Relaxed structures from a DFT study of H2 adsorbed on Ru(0001) precovered with 2.9 tmm per nm²

They can include metastable forms and reference structures, such as a clean host or a free molecule. Learned potentials proposed many of the starting structures, and made any amorphous part.

A slab (C12H20Ru64), relaxed in rev-vdW-DF2 with the first 32 atoms held:
96
Lattice="10.8425 0 0 -5.4212 9.3898 0 0 0 25" pbc="T T F"
Ru 0 1.565 6
Ru 2.711 1.565 6
Ru 5.421 1.565 6
Ru 8.132 1.565 6
Ru -1.355 3.912 6
Ru 1.355 3.912 6
Ru 4.066 3.912 6
Ru 6.777 3.912 6
Ru -2.711 6.26 6
Ru 0 6.26 6
Ru 2.711 6.26 6
Ru 5.421 6.26 6
Ru -4.066 8.607 6
Ru -1.355 8.607 6
Ru 1.355 8.607 6
Ru 4.066 8.607 6
Ru 1.355 0.783 8.138
Ru 4.066 0.783 8.138
Ru 6.777 0.783 8.138
Ru 9.487 0.783 8.138
Ru 0 3.13 8.138
Ru 2.711 3.13 8.138
Ru 5.421 3.13 8.138
Ru 8.132 3.13 8.138
Ru -1.355 5.477 8.138
Ru 1.355 5.477 8.138
Ru 4.066 5.477 8.138
Ru 6.777 5.477 8.138
Ru -2.711 7.825 8.138
Ru 0 7.825 8.138
Ru 2.711 7.825 8.138
Ru 5.421 7.825 8.138
Ru 1.358 3.92 10.244
Ru 0.009 1.56 10.268
Ru 2.715 1.567 10.251
Ru 5.416 1.571 10.259
Ru 8.147 1.569 10.26
Ru -1.34 3.915 10.259
Ru 4.079 3.909 10.268
Ru 6.779 3.912 10.26
Ru -2.703 6.248 10.27
Ru 5.43 6.239 10.255
Ru 0.011 6.252 10.277
Ru 2.721 6.25 10.278
Ru -4.055 8.604 10.251
Ru -1.346 8.615 10.278
Ru 1.363 8.606 10.275
Ru 4.069 8.608 10.257
Ru 1.397 0.779 12.307
Ru 9.491 0.792 12.291
Ru 2.694 3.099 12.331
Ru 8.13 3.157 12.29
Ru -2.702 7.813 12.295
Ru -0.02 7.838 12.325
Ru 2.697 7.806 12.297
Ru 5.43 7.888 12.335
Ru 4.082 0.711 12.408
Ru 6.851 0.772 12.351
Ru 0.006 3.087 12.353
Ru 5.489 3.083 12.423
Ru -1.362 5.463 12.36
Ru 1.374 5.453 12.361
Ru 4.064 5.548 12.398
Ru 6.794 5.51 12.37
H 4.072 3.924 13.259
H 2.725 1.611 13.423
C 4.898 0.102 14.342
C 7.361 0.53 14.492
C 6.027 1.049 14.451
C 5.775 2.494 14.537
C -0.058 3.086 14.52
C -0.02 4.53 14.502
C 1.243 5.237 14.509
C -1.254 5.281 14.511
C 6.658 6.134 14.455
C 4.149 6.204 14.481
C 5.423 6.914 14.466
C 5.464 8.344 14.493
H -0.18 8.436 14.501
H -3.314 6.717 14.785
H 3.304 6.843 14.78
H -4.443 8.817 14.812
H 2.06 8.875 14.803
H 4.566 8.868 14.838
H 8.153 1.193 14.856
H 0.834 2.587 14.912
H -0.992 2.655 14.901
H 2.091 4.647 14.873
H -2.119 4.724 14.887
H 4.047 0.278 15.017
H 4.832 2.751 15.039
H 6.618 3.048 14.975
H 6.59 5.181 14.998
H 1.199 6.238 14.959
H -1.181 6.284 14.951
H 4.157 5.277 15.069

A slab (C12H20Ru64), relaxed in rev-vdW-DF2 with the first 32 atoms held:
96
Lattice="10.8425 0 0 -5.4212 9.3898 0 0 0 25" pbc="T T F"
Ru 0 1.565 6
Ru 2.711 1.565 6
Ru 5.421 1.565 6
Ru 8.132 1.565 6
Ru -1.355 3.912 6
Ru 1.355 3.912 6
Ru 4.066 3.912 6
Ru 6.777 3.912 6
Ru -2.711 6.26 6
Ru 0 6.26 6
Ru 2.711 6.26 6
Ru 5.421 6.26 6
Ru -4.066 8.607 6
Ru -1.355 8.607 6
Ru 1.355 8.607 6
Ru 4.066 8.607 6
Ru 1.355 0.783 8.138
Ru 4.066 0.783 8.138
Ru 6.777 0.783 8.138
Ru 9.487 0.783 8.138
Ru 0 3.13 8.138
Ru 2.711 3.13 8.138
Ru 5.421 3.13 8.138
Ru 8.132 3.13 8.138
Ru -1.355 5.477 8.138
Ru 1.355 5.477 8.138
Ru 4.066 5.477 8.138
Ru 6.777 5.477 8.138
Ru -2.711 7.825 8.138
Ru 0 7.825 8.138
Ru 2.711 7.825 8.138
Ru 5.421 7.825 8.138
Ru 8.137 1.537 10.247
Ru -1.327 3.922 10.25
Ru 2.717 1.549 10.259
Ru 0.011 1.563 10.28
Ru 5.422 1.562 10.279
Ru 1.352 3.92 10.274
Ru 4.081 3.919 10.274
Ru 6.759 3.921 10.254
Ru 2.718 6.247 10.263
Ru -2.705 6.257 10.273
Ru 0.012 6.256 10.28
Ru 5.423 6.255 10.279
Ru -4.059 8.61 10.262
Ru -1.355 8.612 10.262
Ru 1.363 8.606 10.267
Ru 4.067 8.608 10.267
Ru 6.756 0.825 12.342
Ru 9.512 0.824 12.343
Ru 0.004 3.101 12.332
Ru 2.713 3.105 12.339
Ru 5.423 3.094 12.336
Ru 8.136 3.161 12.263
Ru -1.344 5.482 12.312
Ru 6.776 5.477 12.318
Ru 0.006 7.827 12.295
Ru 5.418 7.828 12.296
Ru 4.077 0.748 12.373
Ru 1.348 0.75 12.372
Ru 1.342 5.494 12.389
Ru 4.088 5.498 12.387
Ru -2.711 7.779 12.355
Ru 2.712 7.858 12.371
H 2.261 3.119 14.004
H 3.171 3.116 14.003
C 6.839 2.154 14.266
C 9.392 2.16 14.27
C 8.114 4.323 14.266
C 8.115 2.876 14.362
C 1.436 0.489 14.527
C 3.973 0.481 14.525
C 2.705 6.416 14.533
C -2.724 7.721 14.518
C 2.697 7.863 14.54
C -2.72 9.164 14.517
H -0.579 2.742 14.633
H 5.967 2.735 14.633
H -1.811 4.837 14.606
H 7.195 4.836 14.602
C 1.435 5.703 14.557
C 3.982 5.716 14.555
H 6.822 1.147 14.722
H 9.411 1.15 14.719
H 0.598 6.307 14.931
H 4.813 6.33 14.927
H -1.812 7.246 14.9
H -3.639 7.251 14.898
H 1.781 8.318 14.933
H 3.605 8.328 14.94
H -4.83 9.273 14.884
H -0.609 9.256 14.881
H 1.454 1.474 15.007
H 3.961 1.463 15.01
H 1.458 4.716 15.03
H 3.971 4.729 15.028

A slab (C12H20Ru64), relaxed in rev-vdW-DF2 with the first 32 atoms held:
96
Lattice="10.8425 0 0 -5.4212 9.3898 0 0 0 25" pbc="T T F"
Ru 0 1.565 6
Ru 2.711 1.565 6
Ru 5.421 1.565 6
Ru 8.132 1.565 6
Ru -1.355 3.912 6
Ru 1.355 3.912 6
Ru 4.066 3.912 6
Ru 6.777 3.912 6
Ru -2.711 6.26 6
Ru 0 6.26 6
Ru 2.711 6.26 6
Ru 5.421 6.26 6
Ru -4.066 8.607 6
Ru -1.355 8.607 6
Ru 1.355 8.607 6
Ru 4.066 8.607 6
Ru 1.355 0.783 8.138
Ru 4.066 0.783 8.138
Ru 6.777 0.783 8.138
Ru 9.487 0.783 8.138
Ru 0 3.13 8.138
Ru 2.711 3.13 8.138
Ru 5.421 3.13 8.138
Ru 8.132 3.13 8.138
Ru -1.355 5.477 8.138
Ru 1.355 5.477 8.138
Ru 4.066 5.477 8.138
Ru 6.777 5.477 8.138
Ru -2.711 7.825 8.138
Ru 0 7.825 8.138
Ru 2.711 7.825 8.138
Ru 5.421 7.825 8.138
Ru 2.716 1.549 10.26
Ru 8.137 1.543 10.252
Ru 0.006 1.56 10.278
Ru 5.427 1.559 10.278
Ru -1.337 3.918 10.258
Ru 1.353 3.922 10.273
Ru 4.079 3.922 10.273
Ru 6.767 3.917 10.261
Ru 2.717 6.249 10.26
Ru -2.705 6.255 10.27
Ru 0.011 6.255 10.278
Ru 5.422 6.255 10.277
Ru -4.059 8.612 10.259
Ru -1.356 8.613 10.26
Ru 1.364 8.61 10.255
Ru 4.065 8.612 10.258
Ru 0.02 3.116 12.316
Ru 2.712 3.098 12.344
Ru 5.407 3.111 12.319
Ru 8.137 3.203 12.313
Ru -1.329 5.482 12.302
Ru 6.757 5.476 12.305
Ru -2.712 7.764 12.349
Ru 0.012 7.837 12.291
Ru 5.412 7.837 12.293
Ru 1.346 0.739 12.369
Ru 4.078 0.737 12.37
Ru 6.769 0.843 12.361
Ru 9.501 0.842 12.362
Ru 1.344 5.494 12.386
Ru 4.084 5.496 12.386
Ru 2.711 7.861 12.365
H 2.273 3.034 14.011
H 3.186 3.042 14.002
C 6.845 1.785 14.355
C 9.397 1.776 14.365
C 8.124 2.512 14.404
C 8.129 3.947 14.42
C 1.443 0.388 14.511
C 3.973 0.385 14.51
C 2.703 6.336 14.53
C -2.716 7.617 14.515
C 2.696 7.785 14.524
C -2.715 9.058 14.506
H 5.991 2.43 14.645
C 1.431 5.633 14.56
C 3.983 5.645 14.56
H -0.588 2.411 14.664
H -1.791 4.451 14.742
H 7.209 4.457 14.736
H 9.422 0.843 14.95
H 6.805 0.858 14.948
H 0.599 6.239 14.941
H 4.807 6.262 14.94
H -3.632 7.139 14.885
H -1.802 7.137 14.885
H 1.782 8.237 14.924
H 3.604 8.244 14.93
H -4.828 9.17 14.854
H -0.601 9.163 14.85
H 1.461 1.363 15.014
H 3.957 1.358 15.016
H 1.445 4.636 15.012
H 3.979 4.65 15.015

A slab (C12H20Ru64), relaxed in rev-vdW-DF2 with the first 32 atoms held:
96
Lattice="10.8425 0 0 -5.4212 9.3898 0 0 0 25" pbc="T T F"
Ru 0 1.565 6
Ru 2.711 1.565 6
Ru 5.421 1.565 6
Ru 8.132 1.565 6
Ru -1.355 3.912 6
Ru 1.355 3.912 6
Ru 4.066 3.912 6
Ru 6.777 3.912 6
Ru -2.711 6.26 6
Ru 0 6.26 6
Ru 2.711 6.26 6
Ru 5.421 6.26 6
Ru -4.066 8.607 6
Ru -1.355 8.607 6
Ru 1.355 8.607 6
Ru 4.066 8.607 6
Ru 1.355 0.783 8.138
Ru 4.066 0.783 8.138
Ru 6.777 0.783 8.138
Ru 9.487 0.783 8.138
Ru 0 3.13 8.138
Ru 2.711 3.13 8.138
Ru 5.421 3.13 8.138
Ru 8.132 3.13 8.138
Ru -1.355 5.477 8.138
Ru 1.355 5.477 8.138
Ru 4.066 5.477 8.138
Ru 6.777 5.477 8.138
Ru -2.711 7.825 8.138
Ru 0 7.825 8.138
Ru 2.711 7.825 8.138
Ru 5.421 7.825 8.138
Ru 5.421 1.545 10.25
Ru 0.001 1.558 10.258
Ru 2.711 1.56 10.274
Ru 8.136 1.568 10.278
Ru -1.362 3.909 10.261
Ru 1.361 3.912 10.278
Ru 4.055 3.913 10.255
Ru 6.797 3.918 10.252
Ru -2.709 6.253 10.256
Ru -0.001 6.253 10.258
Ru 2.708 6.256 10.283
Ru 5.432 6.255 10.278
Ru -4.07 8.606 10.258
Ru -1.349 8.601 10.279
Ru 1.356 8.595 10.28
Ru 4.074 8.605 10.262
Ru 4.066 0.757 12.305
Ru 6.799 0.756 12.308
Ru -0.018 3.13 12.3
Ru 2.695 3.14 12.308
Ru 5.358 3.083 12.315
Ru 4.076 5.508 12.322
Ru -2.717 7.809 12.299
Ru 2.717 7.826 12.307
Ru 1.387 0.807 12.357
Ru 9.486 0.797 12.363
Ru 8.08 3.094 12.37
Ru -1.378 5.463 12.376
Ru 1.36 5.472 12.378
Ru 6.721 5.455 12.36
Ru -0.003 7.827 12.38
Ru 5.438 7.823 12.366
C 5.888 4.929 14.333
C 4.716 2.704 14.418
C 7.237 2.777 14.391
C 5.936 3.46 14.401
C 0.122 0.094 14.508
C 1.366 0.832 14.522
C 9.698 0.796 14.516
C -1.198 5.559 14.532
C 0.058 6.295 14.527
C 5.556 8.035 14.514
H 4.888 5.328 14.606
C 1.316 5.571 14.551
C 0.042 7.747 14.553
H 7.161 1.724 14.714
H 3.799 3.224 14.73
H 4.767 1.658 14.751
H 8.862 0.23 14.948
H 2.233 0.287 14.916
H 9.745 1.824 14.897
H 1.301 1.859 14.904
H -1.119 4.544 14.944
H 6.652 5.453 14.93
H 2.172 6.137 14.937
H -4.354 7.594 14.889
H 0.951 8.218 14.945
H 8.03 3.284 14.963
H 1.258 4.559 14.972
H -2.047 6.111 14.954
H 4.667 7.569 14.959
H -0.873 8.191 14.963
H 4.237 0.125 17.23
H 3.678 0.625 17.195

A slab (C12H20Ru64), relaxed in rev-vdW-DF2 with the first 32 atoms held:
96
Lattice="10.8425 0 0 -5.4212 9.3898 0 0 0 25" pbc="T T F"
Ru 0 1.565 6
Ru 2.711 1.565 6
Ru 5.421 1.565 6
Ru 8.132 1.565 6
Ru -1.355 3.912 6
Ru 1.355 3.912 6
Ru 4.066 3.912 6
Ru 6.777 3.912 6
Ru -2.711 6.26 6
Ru 0 6.26 6
Ru 2.711 6.26 6
Ru 5.421 6.26 6
Ru -4.066 8.607 6
Ru -1.355 8.607 6
Ru 1.355 8.607 6
Ru 4.066 8.607 6
Ru 1.355 0.783 8.138
Ru 4.066 0.783 8.138
Ru 6.777 0.783 8.138
Ru 9.487 0.783 8.138
Ru 0 3.13 8.138
Ru 2.711 3.13 8.138
Ru 5.421 3.13 8.138
Ru 8.132 3.13 8.138
Ru -1.355 5.477 8.138
Ru 1.355 5.477 8.138
Ru 4.066 5.477 8.138
Ru 6.777 5.477 8.138
Ru -2.711 7.825 8.138
Ru 0 7.825 8.138
Ru 2.711 7.825 8.138
Ru 5.421 7.825 8.138
Ru 4.09 3.92 10.25
Ru 2.717 1.54 10.253
Ru 0.008 1.569 10.285
Ru 5.406 1.574 10.252
Ru 8.138 1.563 10.267
Ru -1.34 3.911 10.27
Ru 1.348 3.916 10.26
Ru 6.775 3.913 10.268
Ru 0.008 6.246 10.269
Ru 2.71 6.25 10.284
Ru -2.707 6.257 10.266
Ru 5.434 6.252 10.262
Ru -4.053 8.6 10.262
Ru -1.357 8.607 10.267
Ru 1.359 8.602 10.266
Ru 4.058 8.611 10.251
Ru 1.363 0.78 12.307
Ru 6.816 0.757 12.345
Ru 9.486 0.792 12.298
Ru 2.722 3.12 12.334
Ru 8.131 3.15 12.296
Ru 4.07 5.472 12.306
Ru -0.017 7.813 12.295
Ru 2.7 7.819 12.298
Ru 5.361 7.859 12.339
Ru 4.095 0.744 12.366
Ru 0.001 3.11 12.383
Ru 5.471 3.124 12.366
Ru -1.37 5.485 12.363
Ru 1.372 5.484 12.382
Ru 6.729 5.494 12.365
Ru -2.748 7.858 12.365
H 2.658 2.66 13.991
H 3.17 3.429 13.965
C 6.198 5.911 14.44
C -3.373 8.107 14.44
C 4.606 0.586 14.478
C 7.117 0.57 14.514
C 5.882 1.299 14.479
C 5.894 2.761 14.473
C 0.023 4.677 14.522
C -1.23 5.403 14.505
C 6.2 7.376 14.462
C 4.963 8.091 14.501
C -0.025 3.228 14.554
C 1.256 5.44 14.554
H 5.221 5.489 14.733
H -3.493 9.164 14.734
H 6.858 3.185 14.792
H 4.071 7.544 14.83
H -0.724 8.931 14.81
H 4.993 9.137 14.829
H 8.004 1.111 14.863
H -0.97 2.823 14.939
H -2.074 4.84 14.92
H -1.161 6.415 14.92
H 1.137 6.46 14.941
H 1.651 8.921 14.861
H 3.797 1.092 15.021
H 0.844 2.72 14.984
H 5.07 3.23 15.027
H 2.128 4.938 14.982
H 7 5.44 15.02
H -2.565 7.645 15.019

A slab (C12H20Ru64), relaxed in rev-vdW-DF2 with the first 32 atoms held:
96
Lattice="10.8425 0 0 -5.4212 9.3898 0 0 0 25" pbc="T T F"
Ru 0 1.565 6
Ru 2.711 1.565 6
Ru 5.421 1.565 6
Ru 8.132 1.565 6
Ru -1.355 3.912 6
Ru 1.355 3.912 6
Ru 4.066 3.912 6
Ru 6.777 3.912 6
Ru -2.711 6.26 6
Ru 0 6.26 6
Ru 2.711 6.26 6
Ru 5.421 6.26 6
Ru -4.066 8.607 6
Ru -1.355 8.607 6
Ru 1.355 8.607 6
Ru 4.066 8.607 6
Ru 1.355 0.783 8.138
Ru 4.066 0.783 8.138
Ru 6.777 0.783 8.138
Ru 9.487 0.783 8.138
Ru 0 3.13 8.138
Ru 2.711 3.13 8.138
Ru 5.421 3.13 8.138
Ru 8.132 3.13 8.138
Ru -1.355 5.477 8.138
Ru 1.355 5.477 8.138
Ru 4.066 5.477 8.138
Ru 6.777 5.477 8.138
Ru -2.711 7.825 8.138
Ru 0 7.825 8.138
Ru 2.711 7.825 8.138
Ru 5.421 7.825 8.138
Ru 0.017 6.27 10.249
Ru -0.001 1.573 10.262
Ru 2.716 1.567 10.258
Ru 5.42 1.569 10.258
Ru 8.139 1.566 10.255
Ru -1.35 3.893 10.252
Ru 1.354 3.907 10.278
Ru 4.071 3.906 10.262
Ru 6.784 3.906 10.277
Ru -2.716 6.269 10.257
Ru 2.723 6.265 10.278
Ru 5.424 6.263 10.284
Ru -4.064 8.602 10.278
Ru -1.351 8.609 10.274
Ru 1.364 8.606 10.278
Ru 4.072 8.611 10.258
Ru 1.345 0.797 12.3
Ru 6.786 0.796 12.299
Ru 6.757 5.45 12.326
Ru 1.391 5.474 12.305
Ru 4.066 5.471 12.307
Ru -1.345 5.555 12.316
Ru -2.729 7.834 12.308
Ru 0.021 7.836 12.304
Ru 4.059 0.742 12.357
Ru 9.486 0.807 12.376
Ru 2.693 3.124 12.363
Ru 5.426 3.115 12.366
Ru 0 3.192 12.374
Ru 8.119 3.187 12.357
Ru 2.706 7.826 12.379
Ru 5.427 7.821 12.378
C 8.129 4.198 14.315
C -0.18 4.043 14.408
C -1.402 4.859 14.402
C -1.327 6.293 14.422
C 9.492 0.597 14.531
C 4.016 0.743 14.523
C 4.032 2.189 14.508
C 2.79 2.934 14.516
C 5.293 2.904 14.513
C 4.052 8.532 14.526
H 7.293 4.889 14.572
C 2.786 7.824 14.552
C 5.307 7.8 14.551
H 0.702 4.611 14.749
H -2.226 6.845 14.729
H -0.388 6.752 14.76
H 3.093 0.285 14.901
H 4.92 0.263 14.918
H -0.428 1.029 14.942
H 6.141 2.316 14.886
H 1.923 2.379 14.894
H 8.02 3.283 14.919
H 2.862 3.941 14.95
H 2.83 6.8 14.944
H 5.24 6.775 14.934
H 8.594 1.065 14.952
H -0.262 3.101 14.972
H 5.251 3.906 14.958
H -4.688 8.351 14.976
H 1.944 8.394 14.961
H 7.076 0.535 17.215
H 6.43 0.92 17.187

A slab (C12H20Ru64), relaxed in rev-vdW-DF2 with the first 32 atoms held:
96
Lattice="10.8425 0 0 -5.4212 9.3898 0 0 0 22.5" pbc="T T F"
Ru 0 1.565 6
Ru 2.711 1.565 6
Ru 5.421 1.565 6
Ru 8.132 1.565 6
Ru -1.355 3.912 6
Ru 1.355 3.912 6
Ru 4.066 3.912 6
Ru 6.777 3.912 6
Ru -2.711 6.26 6
Ru 0 6.26 6
Ru 2.711 6.26 6
Ru 5.421 6.26 6
Ru -4.066 8.607 6
Ru -1.355 8.607 6
Ru 1.355 8.607 6
Ru 4.066 8.607 6
Ru 1.355 0.783 8.138
Ru 4.066 0.783 8.138
Ru 6.777 0.783 8.138
Ru 9.487 0.783 8.138
Ru 0 3.13 8.138
Ru 2.711 3.13 8.138
Ru 5.421 3.13 8.138
Ru 8.132 3.13 8.138
Ru -1.355 5.477 8.138
Ru 1.355 5.477 8.138
Ru 4.066 5.477 8.138
Ru 6.777 5.477 8.138
Ru -2.711 7.825 8.138
Ru 0 7.825 8.138
Ru 2.711 7.825 8.138
Ru 5.421 7.825 8.138
Ru 0.004 1.564 10.263
Ru 2.713 1.562 10.257
Ru 5.414 1.567 10.261
Ru 8.143 1.567 10.261
Ru -1.352 3.895 10.255
Ru 1.356 3.901 10.278
Ru 4.067 3.899 10.265
Ru 6.784 3.905 10.269
Ru -2.712 6.265 10.261
Ru 0.007 6.262 10.259
Ru 2.716 6.261 10.271
Ru 5.421 6.268 10.275
Ru -4.063 8.605 10.269
Ru -1.354 8.608 10.276
Ru 1.357 8.603 10.273
Ru 4.08 8.614 10.259
Ru 1.335 0.774 12.314
Ru 6.784 0.803 12.295
Ru -1.347 5.544 12.339
Ru 1.384 5.464 12.298
Ru 4.08 5.464 12.297
Ru 6.758 5.485 12.303
Ru -2.746 7.825 12.309
Ru 0.006 7.838 12.302
Ru 4.057 0.743 12.366
Ru 9.458 0.774 12.379
Ru 2.703 3.116 12.369
Ru 5.446 3.125 12.355
Ru 0.007 3.162 12.369
Ru 8.134 3.18 12.368
Ru 2.673 7.8 12.357
Ru 5.41 7.802 12.39
C -0.066 3.807 14.447
C 8.267 3.824 14.448
C 9.066 0.388 14.484
C 4.151 0.797 14.529
C 4.141 2.245 14.504
C 2.916 3.016 14.52
C 5.396 2.957 14.501
C -1.316 4.56 14.457
C -1.311 5.992 14.498
C 2.424 7.592 14.524
C 4.934 7.578 14.505
C 3.668 8.312 14.491
H 1.135 0.573 14.657
H 8.092 0.788 14.806
H 0.798 4.408 14.766
H 7.418 4.442 14.774
H -2.226 6.489 14.842
H -0.389 6.484 14.829
H 4.822 6.53 14.824
H 5.089 0.358 14.892
H 6.248 2.377 14.87
H 2.047 2.513 14.941
H 3.042 4.034 14.914
H 5.355 3.964 14.935
H 2.465 6.552 14.87
H 1.549 8.139 14.893
H 3.271 0.307 14.954
H 9.884 0.873 15.026
H -0.103 2.853 14.993
H 8.299 2.875 15
H 5.756 8.061 15.042
H 1.166 0.671 15.416
